Relaxed point defects in GeSr3O (Pnma)

Each is one defect in a periodic cell, named by the atoms that it adds and removes. Nearby atoms may have rearranged, and its site needn't be the most stable one. Unless it was free, the lattice is the bulk crystal's, which may come from another functional.

One O vacancy (Ge12O11Sr36, charge +2), relaxed in r2SCAN+rVV10:
59
Lattice="7.1092 0 -7.1095 0 -10.06 0 -14.2183 0 -7.1095" pbc="T T T"
Sr -5.486 -0.334 -12.794
Sr -5.518 -4.647 -12.664
Sr -7.144 -7.403 -11.147
O 0.002 -10.056 -10.654
O -7.112 -5.029 -10.664
O -0.022 -5.03 -10.672
Ge -3.8 -2.47 -10.704
Ge -10.407 -7.583 -10.622
Ge -3.395 -7.543 -10.621
Sr 0.104 -2.514 -10.261
Sr -7.066 -2.653 -10.187
Sr 1.997 -9.724 -9.12
Sr 1.955 -5.356 -9.095
Sr -4.995 -9.736 -9.004
Sr -5.114 -5.372 -9.048
Sr -8.7 -5.411 -8.66
Sr -1.571 -5.329 -8.674
Sr -1.501 -9.764 -8.63
Sr -8.726 -9.723 -8.533
Sr -10.55 -2.536 -7.576
Sr 3.526 -2.531 -7.57
Sr -3.505 -2.53 -7.509
Ge -14.066 -7.557 -7.159
Ge -6.901 -7.574 -7.158
O -10.66 -10.056 -7.108
O -3.526 -10.051 -7.1
Ge 0.164 -7.525 -7.131
O -10.665 -5.027 -7.109
O -3.546 -5.029 -7.101
O 3.539 -5.031 -7.117
Ge -7.259 -2.494 -7.058
Ge -0.158 -2.526 -7.09
Ge 6.906 -2.483 -7.064
O 3.517 -0.009 -7.123
Sr -3.517 -7.53 -6.652
Sr 3.507 -7.532 -6.712
Sr -10.781 -7.517 -6.637
Sr 1.496 -0.282 -5.585
Sr -5.516 -4.73 -5.509
Sr 1.57 -4.73 -5.535
Sr -5.532 -0.286 -5.519
Sr 5.117 -4.68 -5.18
Sr 4.993 -0.325 -5.225
Sr -9.091 -4.685 -5.115
Sr -1.953 -4.703 -5.132
Sr -9.105 -0.299 -5.052
Sr -1.998 -0.325 -5.104
Sr -7.189 -7.544 -3.982
Sr -0.1 -7.546 -3.959
Ge -3.711 -2.521 -3.601
Ge 3.4 -2.512 -3.596
O -0.005 -0.005 -3.557
Ge -3.394 -7.533 -3.501
O 0.014 -5.03 -3.543
Sr 0.089 -2.519 -3.119
Sr 1.995 -9.756 -2.049
Sr 1.979 -5.371 -1.993
Sr -1.575 -9.763 -1.578
Sr -1.592 -5.324 -1.587

One Ge vacancy (Ge11O12Sr36, charge -4), loosely relaxed in r2SCAN+rVV10:
59
Lattice="7.1092 0 -7.1095 0 -10.06 0 -14.2183 0 -7.1095" pbc="T T T"
Sr -5.531 -4.667 -12.6
Sr -5.557 -0.399 -12.647
Sr -9.102 -4.784 -12.185
Sr -9.095 -0.263 -12.212
Sr -7.056 -7.549 -11.109
Ge -3.719 -2.507 -10.719
O -7.109 -0.021 -10.663
Ge -10.52 -7.547 -10.606
Ge -3.474 -7.531 -10.569
O -7.137 -5.044 -10.626
Sr 0.013 -2.499 -10.257
Sr -7.204 -2.523 -10.188
Sr -5.097 -9.889 -9.132
Sr -12.211 -9.817 -9.103
Sr 1.953 -9.689 -9.134
Sr 1.933 -5.4 -9.108
Sr -12.21 -5.28 -9.085
Sr -5.129 -5.221 -9.064
Sr -1.572 -5.427 -8.753
Sr -1.562 -9.638 -8.746
Sr -8.602 -9.624 -8.544
Sr -8.537 -5.582 -8.445
Sr -10.544 -2.525 -7.573
Sr -3.353 -2.506 -7.544
Sr 3.575 -2.517 -7.53
O 3.539 -10.054 -7.124
Ge -14.126 -7.566 -7.15
Ge 0.169 -7.538 -7.088
O -10.688 -5.009 -7.11
O -3.477 -4.988 -7.126
O 3.537 -5.035 -7.114
Ge 6.914 -2.553 -7.083
Ge -0.091 -2.483 -7.091
O -10.735 -0.048 -7.126
O -3.516 -0.008 -7.137
Ge -7.278 -2.495 -7.043
Sr -3.69 -7.525 -6.803
Sr 3.529 -7.545 -6.685
Sr -10.895 -7.554 -6.639
Sr 1.565 -4.737 -5.553
Sr 1.574 -0.285 -5.551
Sr -5.445 -4.595 -5.477
Sr -5.483 -0.369 -5.524
Sr -1.935 -4.79 -5.161
Sr -1.959 -0.223 -5.159
Sr -9.115 -4.691 -5.122
Sr -9.117 -0.269 -5.142
Sr -7.222 -7.516 -4.445
Sr 0.049 -7.544 -3.885
O -7.092 -10.025 -3.59
O -7.105 -5.03 -3.577
Ge -3.653 -2.484 -3.622
Ge 3.38 -2.513 -3.641
O 0.015 -0.004 -3.554
Ge -3.341 -7.528 -3.53
O 0.007 -5.023 -3.549
Sr -0.004 -2.51 -3.175
Sr -1.605 -9.778 -1.595
Sr -1.61 -5.324 -1.589

One Ge vacancy (Ge11O12Sr36, charge +2), relaxed in r2SCAN+rVV10:
59
Lattice="7.1092 0 -7.1095 0 -10.06 0 -14.2183 0 -7.1095" pbc="T T T"
Sr -5.553 -4.692 -12.675
Sr -5.563 -0.327 -12.672
Sr -7.128 -7.545 -11.151
O -7.097 -5.041 -10.653
Ge -3.728 -2.508 -10.69
O -7.101 -10.043 -10.645
Ge -10.453 -7.54 -10.59
Ge -3.408 -7.544 -10.646
Sr -7.101 -2.511 -10.271
Sr 0.073 -2.517 -10.234
Sr -5.068 -9.874 -9.152
Sr -5.071 -5.23 -9.159
Sr 1.988 -9.759 -9.072
Sr 1.968 -5.327 -9.057
Sr -8.755 -5.279 -8.753
Sr -8.741 -9.785 -8.735
Sr -1.55 -9.797 -8.683
Sr -1.551 -5.296 -8.691
Sr -10.65 -2.51 -7.536
Sr -3.457 -2.514 -7.505
Sr 3.607 -2.515 -7.535
Ge -14.123 -7.535 -7.165
Ge 0.141 -7.548 -7.158
O -3.56 -10.051 -7.122
O 3.555 -10.055 -7.109
O -10.654 -10.045 -7.105
O -10.658 -5.031 -7.105
O -3.563 -5.04 -7.129
O 3.552 -5.035 -7.111
Ge -7.256 -2.502 -7.056
Ge -0.136 -2.513 -7.081
Ge 6.954 -2.506 -7.099
Sr -10.876 -7.54 -6.704
Sr -3.47 -7.546 -6.749
Sr 3.519 -7.545 -6.671
Sr -5.441 -4.663 -5.463
Sr 1.596 -4.708 -5.527
Sr -5.445 -0.361 -5.46
Sr 1.581 -0.308 -5.54
Sr 5.155 -4.733 -5.176
Sr -9.123 -4.693 -5.1
Sr -1.939 -4.709 -5.142
Sr -9.125 -0.361 -5.092
Sr -1.954 -0.314 -5.124
Sr 5.132 -0.294 -5.149
Sr -0.068 -7.55 -3.974
Sr -7.156 -7.547 -3.892
O -7.108 -10.05 -3.583
Ge -3.475 -7.543 -3.584
O -7.108 -5.037 -3.579
O 0.001 -5.036 -3.566
Ge -3.701 -2.514 -3.598
Ge 3.436 -2.52 -3.58
O 0.001 0 -3.563
Sr 0.064 -2.516 -3.141
Sr 1.963 -9.755 -1.995
Sr 1.944 -5.331 -1.98
Sr -1.584 -9.765 -1.581
Sr -1.606 -5.319 -1.605

One Ge vacancy (Ge11O12Sr36, charge -2), relaxed in r2SCAN+rVV10:
59
Lattice="7.1092 0 -7.1095 0 -10.06 0 -14.2183 0 -7.1095" pbc="T T T"
Sr -5.529 -0.331 -12.652
Sr -5.518 -4.608 -12.617
Sr -9.098 -0.271 -12.196
Sr -7.066 -7.522 -11.151
O -7.106 -10.044 -10.654
O -7.128 -4.993 -10.681
Ge -3.703 -2.499 -10.693
Ge -3.442 -7.553 -10.609
Ge -10.508 -7.514 -10.619
Sr 0.025 -2.535 -10.259
Sr -7.14 -2.48 -10.213
Sr -5.057 -9.864 -9.144
Sr -12.182 -9.763 -9.106
Sr 1.971 -9.713 -9.089
Sr 1.913 -5.393 -9.067
Sr -5.181 -5.286 -9.103
Sr -1.543 -9.787 -8.688
Sr -1.62 -5.383 -8.746
Sr -8.755 -5.344 -8.716
Sr -8.519 -9.514 -8.55
Sr -10.541 -2.461 -7.572
Sr -3.479 -2.55 -7.527
Sr 3.575 -2.515 -7.519
Ge -14.12 -7.532 -7.169
O 3.549 -10.058 -7.111
O -10.646 -10.026 -7.123
Ge 0.135 -7.553 -7.132
O -3.574 -5.065 -7.126
O -10.716 -4.961 -7.125
O 3.541 -5.036 -7.124
Ge -0.123 -2.524 -7.08
Ge 6.933 -2.499 -7.1
O -3.507 -0.047 -7.113
Ge -7.216 -2.517 -7.04
Sr -3.564 -7.591 -6.779
Sr -10.839 -7.502 -6.664
Sr 3.524 -7.545 -6.691
Sr -5.487 -4.743 -5.481
Sr 1.601 -4.747 -5.516
Sr -5.437 -0.404 -5.461
Sr 1.586 -0.301 -5.539
Sr -1.94 -4.781 -5.19
Sr 5.159 -4.729 -5.17
Sr -9.12 -4.686 -5.143
Sr -9.085 -0.31 -5.133
Sr -1.95 -0.3 -5.139
Sr -7.232 -7.573 -4.084
Sr -0.02 -7.555 -3.937
Ge -3.404 -7.557 -3.553
O -7.123 -5.057 -3.57
O -0.009 -5.028 -3.569
Ge -3.679 -2.558 -3.604
Ge 3.404 -2.542 -3.621
O 0.019 -0.004 -3.553
O -7.094 -0.01 -3.548
Sr 0.046 -2.506 -3.159
Sr 1.923 -5.289 -1.95
Sr -1.573 -9.772 -1.572
Sr -1.647 -5.322 -1.642

One Ge vacancy (Ge11O12Sr36, charge -3, atomic moments summing to 0.3 μB), relaxed in r2SCAN+rVV10:
59
Lattice="7.1092 0 -7.1095 0 -10.06 0 -14.2183 0 -7.1095" pbc="T T T"
Sr -5.524 -4.647 -12.604
Sr -5.548 -0.367 -12.646
Sr -9.088 -4.76 -12.222
Sr -9.106 -0.259 -12.195
Sr -7.076 -7.542 -11.153
O -7.135 -5.02 -10.655
Ge -3.74 -2.531 -10.693
O -7.118 -0.013 -10.66
Ge -10.53 -7.539 -10.618
Ge -3.457 -7.539 -10.578
Sr -7.194 -2.508 -10.204
Sr 0.019 -2.508 -10.23
Sr -5.084 -9.886 -9.139
Sr -12.196 -9.797 -9.097
Sr 1.956 -9.689 -9.112
Sr 1.919 -5.416 -9.089
Sr -12.238 -5.29 -9.074
Sr -5.168 -5.259 -9.063
Sr -1.597 -5.456 -8.764
Sr -1.552 -9.65 -8.73
Sr -8.633 -5.476 -8.569
Sr -8.551 -9.592 -8.524
Sr -10.54 -2.502 -7.591
Sr -3.367 -2.519 -7.54
Sr 3.584 -2.511 -7.51
Ge -14.122 -7.546 -7.181
O 3.549 -10.048 -7.116
Ge 0.176 -7.547 -7.083
O -10.703 -4.992 -7.114
O -3.512 -5.013 -7.129
O 3.542 -5.036 -7.122
Ge -7.27 -2.497 -7.059
Ge -0.104 -2.495 -7.079
Ge 6.92 -2.518 -7.09
O -10.7 -0.02 -7.111
O -3.507 -0.019 -7.129
Sr -3.702 -7.543 -6.768
Sr 3.529 -7.541 -6.69
Sr -10.847 -7.538 -6.633
Sr 1.588 -4.738 -5.539
Sr -5.446 -4.589 -5.47
Sr -5.47 -0.419 -5.504
Sr 1.58 -0.285 -5.548
Sr -1.927 -4.821 -5.181
Sr -1.956 -0.222 -5.156
Sr -9.116 -4.672 -5.125
Sr -9.125 -0.34 -5.107
Sr -7.206 -7.535 -4.38
Sr 0.029 -7.547 -3.898
O -7.091 -10.045 -3.576
O -7.106 -5.033 -3.575
O 0.012 -5.025 -3.559
Ge -3.634 -2.519 -3.595
Ge 3.383 -2.527 -3.647
O 0.017 -0.002 -3.554
Ge -3.365 -7.539 -3.534
Sr 0.011 -2.508 -3.182
Sr -1.588 -9.776 -1.586
Sr -1.626 -5.319 -1.62

One Ge vacancy (Ge11O12Sr36, charge +3, atomic moments summing to 0.2 μB), relaxed in r2SCAN+rVV10:
59
Lattice="7.1092 0 -7.1095 0 -10.06 0 -14.2183 0 -7.1095" pbc="T T T"
Sr -5.551 -4.699 -12.669
Sr -5.564 -0.323 -12.674
Sr -7.137 -7.546 -11.154
Ge -3.731 -2.512 -10.682
O -7.099 -10.041 -10.645
Ge -10.433 -7.541 -10.56
Ge -3.414 -7.546 -10.638
O -7.094 -5.042 -10.649
Sr -7.097 -2.51 -10.288
Sr 0.08 -2.515 -10.243
Sr -5.062 -9.901 -9.163
Sr -5.063 -5.189 -9.168
Sr 1.988 -9.765 -9.059
Sr 1.968 -5.33 -9.039
Sr -8.786 -9.858 -8.778
Sr -8.804 -5.215 -8.798
Sr -1.541 -9.83 -8.669
Sr -1.551 -5.258 -8.682
Sr -10.679 -2.513 -7.502
Sr -3.464 -2.512 -7.488
Sr 3.606 -2.514 -7.529
Ge -14.129 -7.535 -7.173
Ge 0.126 -7.544 -7.167
O 3.555 -10.052 -7.109
O -10.659 -10.045 -7.105
O -3.568 -10.048 -7.125
O -10.664 -5.038 -7.104
O -3.57 -5.041 -7.129
O 3.555 -5.035 -7.109
Ge -7.24 -2.513 -7.065
Ge -0.129 -2.52 -7.085
Ge 6.958 -2.511 -7.102
Sr -3.394 -7.544 -6.775
Sr -10.888 -7.543 -6.719
Sr 3.512 -7.544 -6.661
Sr 1.609 -4.705 -5.513
Sr 1.581 -0.313 -5.541
Sr -5.414 -4.655 -5.428
Sr -5.429 -0.373 -5.442
Sr -1.924 -4.711 -5.152
Sr 5.167 -4.722 -5.196
Sr 5.138 -0.3 -5.17
Sr -9.11 -4.685 -5.116
Sr -9.124 -0.359 -5.1
Sr -1.946 -0.308 -5.127
Sr -0.071 -7.545 -3.979
Sr -7.155 -7.546 -3.799
O -0.001 -10.053 -3.568
O -7.11 -10.049 -3.584
Ge -3.509 -7.543 -3.616
O -7.111 -5.037 -3.578
O 0 -5.032 -3.568
Ge -3.69 -2.515 -3.595
Ge 3.469 -2.519 -3.552
Sr 0.062 -2.511 -3.148
Sr 1.942 -9.763 -1.994
Sr 1.922 -5.329 -1.98
Sr -1.594 -9.769 -1.593
Sr -1.617 -5.319 -1.618

One Ge vacancy (Ge11O12Sr36, charge +1, atomic moments summing to 0.2 μB), relaxed in r2SCAN+rVV10:
59
Lattice="7.1092 0 -7.1095 0 -10.06 0 -14.2183 0 -7.1095" pbc="T T T"
Sr -5.549 -4.663 -12.663
Sr -5.559 -0.346 -12.675
Sr -9.074 -4.745 -12.245
Sr -7.092 -7.546 -11.144
O -7.105 -5.032 -10.65
Ge -3.729 -2.509 -10.691
O -7.109 -0.002 -10.664
Ge -10.457 -7.542 -10.594
Ge -3.395 -7.541 -10.61
Sr -7.119 -2.512 -10.249
Sr 0.05 -2.517 -10.25
Sr -5.066 -9.841 -9.164
Sr 1.974 -9.732 -9.087
Sr 1.954 -5.355 -9.061
Sr -5.099 -5.277 -9.139
Sr -1.551 -9.78 -8.693
Sr -8.657 -9.669 -8.675
Sr -8.686 -5.393 -8.664
Sr -1.572 -5.32 -8.704
Sr -10.595 -2.508 -7.561
Sr -3.469 -2.519 -7.525
Sr 3.601 -2.515 -7.523
Ge -14.119 -7.535 -7.168
O 3.55 -10.052 -7.115
O -10.653 -10.042 -7.115
Ge 0.134 -7.548 -7.146
O -10.679 -5.016 -7.115
O -3.57 -5.04 -7.122
O 3.552 -5.036 -7.109
Ge -7.241 -2.5 -7.06
Ge -0.137 -2.519 -7.089
Ge 6.943 -2.512 -7.101
O -3.548 -0.001 -7.123
Sr -3.498 -7.551 -6.761
Sr -10.86 -7.532 -6.656
Sr 3.52 -7.544 -6.676
Sr -5.464 -4.662 -5.464
Sr 1.594 -4.719 -5.526
Sr -5.455 -0.366 -5.476
Sr 1.578 -0.303 -5.546
Sr -1.946 -4.729 -5.152
Sr -9.132 -4.704 -5.103
Sr -9.132 -0.337 -5.111
Sr -1.95 -0.304 -5.141
Sr 5.127 -0.292 -5.132
Sr -7.208 -7.539 -3.986
Sr -0.07 -7.545 -3.964
O 0.006 -10.055 -3.562
O -7.112 -10.046 -3.591
Ge -3.46 -7.543 -3.593
O -7.109 -5.035 -3.563
O -0.001 -5.031 -3.564
Ge -3.698 -2.515 -3.597
Ge 3.416 -2.518 -3.6
Sr 0.065 -2.51 -3.15
Sr 1.99 -9.761 -1.995
Sr 1.961 -5.32 -1.982
Sr -1.581 -9.772 -1.581
Sr -1.607 -5.316 -1.603

One Ge vacancy (Ge11O12Sr36, charge -1, atomic moments summing to 0.7 μB), relaxed in r2SCAN+rVV10:
59
Lattice="7.1092 0 -7.1095 0 -10.06 0 -14.2183 0 -7.1095" pbc="T T T"
Sr -5.556 -0.37 -12.66
Sr -5.53 -4.653 -12.622
Sr -9.083 -4.747 -12.232
Sr -9.108 -0.275 -12.2
Sr -7.095 -7.544 -11.151
O -7.127 -5.024 -10.655
Ge -3.737 -2.514 -10.697
O -7.114 -0.004 -10.659
Ge -10.513 -7.538 -10.633
Ge -3.427 -7.538 -10.605
Sr -7.156 -2.507 -10.208
Sr 0.038 -2.509 -10.222
Sr -5.093 -9.85 -9.135
Sr -12.203 -9.788 -9.104
Sr 1.964 -9.704 -9.105
Sr 1.93 -5.398 -9.081
Sr -12.245 -5.304 -9.077
Sr -5.143 -5.277 -9.088
Sr -1.556 -9.667 -8.721
Sr -1.586 -5.426 -8.749
Sr -8.594 -9.608 -8.565
Sr -8.649 -5.459 -8.611
Sr -10.538 -2.506 -7.582
Sr -3.396 -2.516 -7.55
Sr 3.578 -2.513 -7.517
Ge -14.118 -7.538 -7.169
O 3.548 -10.053 -7.112
Ge 0.152 -7.543 -7.09
O -10.685 -5.009 -7.11
O -3.527 -5.019 -7.128
O 3.543 -5.036 -7.116
Ge -7.253 -2.518 -7.074
Ge -0.111 -2.512 -7.084
Ge 6.931 -2.524 -7.101
O -10.69 -0.011 -7.113
O -3.533 -0.007 -7.127
Sr -3.645 -7.541 -6.731
Sr 3.526 -7.545 -6.694
Sr -10.866 -7.541 -6.639
Sr 1.595 -4.743 -5.524
Sr -5.453 -4.604 -5.472
Sr -5.476 -0.412 -5.501
Sr 1.577 -0.284 -5.547
Sr -1.929 -4.769 -5.177
Sr -1.958 -0.251 -5.151
Sr -9.106 -4.681 -5.13
Sr -9.119 -0.331 -5.111
Sr -7.175 -7.544 -4.292
Sr -0.021 -7.547 -3.914
O -7.093 -10.05 -3.572
O -7.106 -5.034 -3.573
O 0.003 -5.025 -3.558
Ge -3.661 -2.512 -3.591
Ge 3.383 -2.524 -3.624
O 0.01 0 -3.556
Ge -3.383 -7.541 -3.538
Sr 0.038 -2.507 -3.169
Sr -1.584 -9.778 -1.575
Sr -1.621 -5.315 -1.61

One Sr vacancy (Ge12O12Sr35, charge -2), relaxed in r2SCAN+rVV10:
59
Lattice="7.1092 0 -7.1095 0 -10.06 0 -14.2183 0 -7.1095" pbc="T T T"
Sr -5.474 -4.771 -12.606
Sr -5.421 -0.229 -12.422
Sr -8.986 -4.767 -12.25
Sr -9.088 -0.286 -12.226
Sr -6.95 -7.639 -10.864
Ge -3.426 -7.475 -10.696
Ge -3.587 -2.599 -10.744
O -7.23 -0.035 -10.743
Ge -10.529 -7.54 -10.622
O -7.066 -5.004 -10.645
O 0.023 -5.03 -10.642
Sr 0.045 -2.512 -10.298
Sr -6.879 -2.413 -10.205
Sr 1.901 -9.788 -9.088
Sr -5.137 -5.286 -9.08
Sr -12.219 -9.781 -9.037
Sr 1.94 -5.319 -9.048
Sr -1.875 -9.77 -8.823
Sr -1.626 -5.269 -8.726
Sr -8.718 -5.241 -8.749
Sr -8.494 -9.789 -8.638
Sr -3.643 -2.414 -7.582
Sr -10.645 -2.51 -7.493
Sr 3.621 -2.518 -7.489
Ge 0.1 -7.56 -7.177
Ge -14.106 -7.529 -7.083
Ge -7.087 -7.398 -7.061
O -10.68 -5.026 -7.148
O -3.583 -5.01 -7.135
O 3.572 -5.04 -7.099
Ge -0.125 -2.535 -7.096
Ge 7.029 -2.493 -7.076
O -10.618 -0.006 -7.104
O 3.532 -0.001 -7.126
Ge -7.27 -2.568 -7.039
O -3.489 -0.022 -6.971
Sr -3.764 -7.626 -6.9
Sr -10.633 -7.551 -6.771
Sr 3.507 -7.554 -6.699
Sr -5.578 -0.226 -5.677
Sr -5.499 -4.765 -5.501
Sr 1.618 -4.735 -5.499
Sr 1.57 -0.297 -5.533
Sr -9.016 -4.81 -5.207
Sr -1.976 -4.765 -5.21
Sr -9.064 -0.325 -5.158
Sr -1.979 -0.287 -5.137
Sr -0.059 -7.554 -3.982
Sr -7.185 -7.552 -3.901
Ge -3.439 -7.538 -3.562
O -0.014 -5.044 -3.569
Ge 3.388 -2.553 -3.601
Ge -3.679 -2.537 -3.559
O -7.142 -0.008 -3.581
O 0.02 -10.054 -3.535
Sr 0.032 -2.517 -3.163
Sr 1.937 -5.332 -1.951
Sr -1.586 -9.764 -1.576
Sr -1.618 -5.333 -1.622

One Sr vacancy (Ge12O12Sr35, charge -1, atomic moments summing to 0.4 μB), loosely relaxed in r2SCAN+rVV10:
59
Lattice="7.1092 0 -7.1095 0 -10.06 0 -14.2183 0 -7.1095" pbc="T T T"
Sr -5.473 -4.767 -12.603
Sr -5.424 -0.228 -12.425
Sr -8.981 -4.769 -12.261
Sr -9.086 -0.285 -12.235
Sr -6.983 -7.634 -10.887
Ge -3.434 -7.474 -10.713
Ge -3.583 -2.603 -10.748
O -7.232 -0.034 -10.743
Ge -10.533 -7.538 -10.623
O -7.067 -5.001 -10.645
O 0.022 -5.035 -10.647
Sr 0.039 -2.514 -10.306
Sr -6.884 -2.411 -10.207
Sr 1.903 -9.799 -9.09
Sr -5.159 -5.274 -9.058
Sr -12.214 -9.787 -9.032
Sr 1.934 -5.299 -9.038
Sr -1.861 -9.786 -8.817
Sr -8.736 -5.229 -8.77
Sr -1.623 -5.26 -8.725
Sr -8.501 -9.795 -8.644
Sr -3.637 -2.415 -7.579
Sr -10.658 -2.511 -7.502
Sr 3.619 -2.525 -7.496
Ge 0.089 -7.56 -7.183
Ge -14.11 -7.523 -7.09
Ge -7.079 -7.403 -7.053
O -10.675 -5.03 -7.138
O -3.581 -5.011 -7.136
O 3.568 -5.044 -7.095
Ge -0.123 -2.533 -7.105
Ge 7.031 -2.495 -7.081
O -10.612 -0.01 -7.099
O 3.524 -0.007 -7.126
Ge -7.285 -2.576 -7.034
O -3.478 -0.019 -6.968
Sr -3.74 -7.622 -6.869
Sr -10.644 -7.555 -6.796
Sr 3.511 -7.559 -6.698
Sr -5.566 -0.224 -5.675
Sr -5.479 -4.752 -5.486
Sr 1.622 -4.734 -5.487
Sr 1.569 -0.296 -5.526
Sr -9.001 -4.806 -5.217
Sr -1.962 -4.768 -5.215
Sr -9.059 -0.324 -5.157
Sr -1.97 -0.286 -5.126
Sr -0.052 -7.558 -3.987
Sr -7.161 -7.559 -3.889
Ge -3.444 -7.533 -3.553
O -0.014 -5.049 -3.565
Ge 3.388 -2.554 -3.606
Ge -3.678 -2.541 -3.56
O -7.138 -0.011 -3.585
O 0.025 -10.056 -3.524
Sr 0.02 -2.521 -3.168
Sr 1.932 -5.313 -1.941
Sr -1.593 -9.774 -1.572
Sr -1.629 -5.323 -1.625

One interstitial O atom (Ge12O13Sr36, charge -2), relaxed in r2SCAN+rVV10:
61
Lattice="7.1092 0 -7.1095 0 -10.06 0 -14.2183 0 -7.1095" pbc="T T T"
Sr -5.644 -0.129 -12.746
Sr -5.468 -4.946 -12.646
Sr -9.018 -4.749 -12.308
Sr -9.15 -0.259 -12.108
Sr -7.204 -7.538 -10.84
Ge -10.529 -7.535 -10.682
O -7.11 -4.995 -10.746
O -7.097 0.001 -10.651
Ge -3.432 -7.51 -10.619
Ge -3.804 -2.672 -10.589
O 0.022 -0.086 -10.555
Sr -7.012 -2.492 -10.363
Sr 0.278 -2.539 -10.294
Sr -5.03 -9.769 -9.187
Sr 2.036 -9.723 -9.172
Sr -5.072 -5.195 -9.157
Sr -12.167 -9.716 -9.126
Sr 1.935 -5.457 -9.119
Sr -12.246 -5.462 -9.018
Sr -1.573 -5.28 -8.768
Sr -8.66 -5.179 -8.729
Sr -1.464 -9.834 -8.59
Sr -8.49 -9.851 -8.328
Ge -6.668 -7.186 -7.499
Sr -10.779 -2.536 -7.546
Sr 3.544 -2.525 -7.452
Sr -3.59 -2.487 -7.415
O -3.559 -10.055 -7.134
Ge -14.155 -7.543 -7.117
Ge 0.165 -7.533 -7.126
O -10.626 -5.058 -7.114
O 3.556 -5.06 -7.139
O -3.463 -4.987 -7.126
Ge -7.213 -2.598 -7.12
Ge -0.104 -2.543 -7.067
Ge 6.992 -2.55 -7.087
O -10.774 -0.094 -7.122
O 3.566 -0.008 -7.101
Sr -3.584 -7.53 -6.843
Sr 3.602 -7.567 -6.744
Sr -10.199 -7.684 -6.642
O -8.163 -9.101 -6.056
Sr -5.911 -0.054 -5.74
Sr -5.515 -4.893 -5.604
Sr 1.53 -0.242 -5.578
Sr 1.64 -4.831 -5.5
Sr -1.918 -4.743 -5.199
Sr -9.033 -4.613 -5.181
Sr -2.121 -0.275 -5.067
Sr -9.302 -0.559 -4.894
Sr -7.398 -7.675 -4.228
Sr -0.114 -7.574 -3.939
Ge -3.378 -7.546 -3.581
O 0.027 -5.066 -3.557
O -7.096 -5.047 -3.605
Ge 3.397 -2.568 -3.62
O -0.005 -0.013 -3.564
Ge -3.613 -2.579 -3.521
Sr 0.117 -2.533 -3.208
Sr -1.618 -5.257 -1.649
Sr -1.526 -9.88 -1.531

One interstitial O atom (Ge12O13Sr36, charge -1, atomic moments summing to 0.5 μB), loosely relaxed in r2SCAN+rVV10:
61
Lattice="7.1092 0 -7.1095 0 -10.06 0 -14.2183 0 -7.1095" pbc="T T T"
Sr -5.609 -0.116 -12.732
Sr -5.445 -4.963 -12.608
Sr -9.14 -0.288 -12.143
Sr -7.236 -7.551 -10.912
Ge -10.524 -7.542 -10.655
O -7.103 -5.018 -10.707
O -7.095 -0.002 -10.651
Ge -3.453 -7.513 -10.645
Ge -3.742 -2.622 -10.623
O 0.006 -0.065 -10.594
Sr -6.977 -2.5 -10.37
Sr 0.239 -2.532 -10.286
Sr -5.017 -9.781 -9.203
Sr 2.026 -9.727 -9.168
Sr -12.166 -9.717 -9.123
Sr 1.911 -5.449 -9.068
Sr -5.116 -5.225 -9.101
Sr -12.281 -5.466 -9
Sr -1.61 -5.256 -8.771
Sr -8.734 -5.138 -8.774
Sr -1.488 -9.868 -8.607
Sr -8.517 -9.901 -8.427
Sr -10.81 -2.534 -7.524
Sr 3.528 -2.531 -7.478
Ge -6.814 -7.298 -7.369
Sr -3.598 -2.496 -7.426
O -3.57 -10.057 -7.122
Ge -14.151 -7.547 -7.128
Ge 0.139 -7.543 -7.148
O -10.631 -5.06 -7.11
O 3.55 -5.062 -7.128
O -3.508 -5.013 -7.114
Ge -7.2 -2.584 -7.111
Ge -0.103 -2.549 -7.066
Ge 7.005 -2.548 -7.075
O -10.725 -0.074 -7.121
O 3.551 -0.017 -7.101
Sr -3.514 -7.543 -6.808
Sr -10.238 -7.645 -6.681
Sr 3.608 -7.573 -6.728
O -8.046 -8.943 -6.172
Sr -5.824 -0.076 -5.717
Sr 1.519 -0.248 -5.572
Sr -5.475 -4.864 -5.51
Sr 1.653 -4.833 -5.469
Sr -1.891 -4.735 -5.208
Sr 5.223 -4.742 -5.225
Sr -9.007 -4.605 -5.208
Sr -2.08 -0.309 -5.072
Sr -9.211 -0.503 -4.991
Sr -7.379 -7.638 -4.14
Sr -0.122 -7.577 -3.955
Ge -3.413 -7.55 -3.588
O -7.108 -5.054 -3.588
Ge 3.423 -2.571 -3.602
O 0.019 -5.069 -3.547
Ge -3.63 -2.577 -3.546
O -0.006 -0.014 -3.549
Sr 0.12 -2.535 -3.198
Sr -1.649 -5.269 -1.661
Sr -1.536 -9.879 -1.521
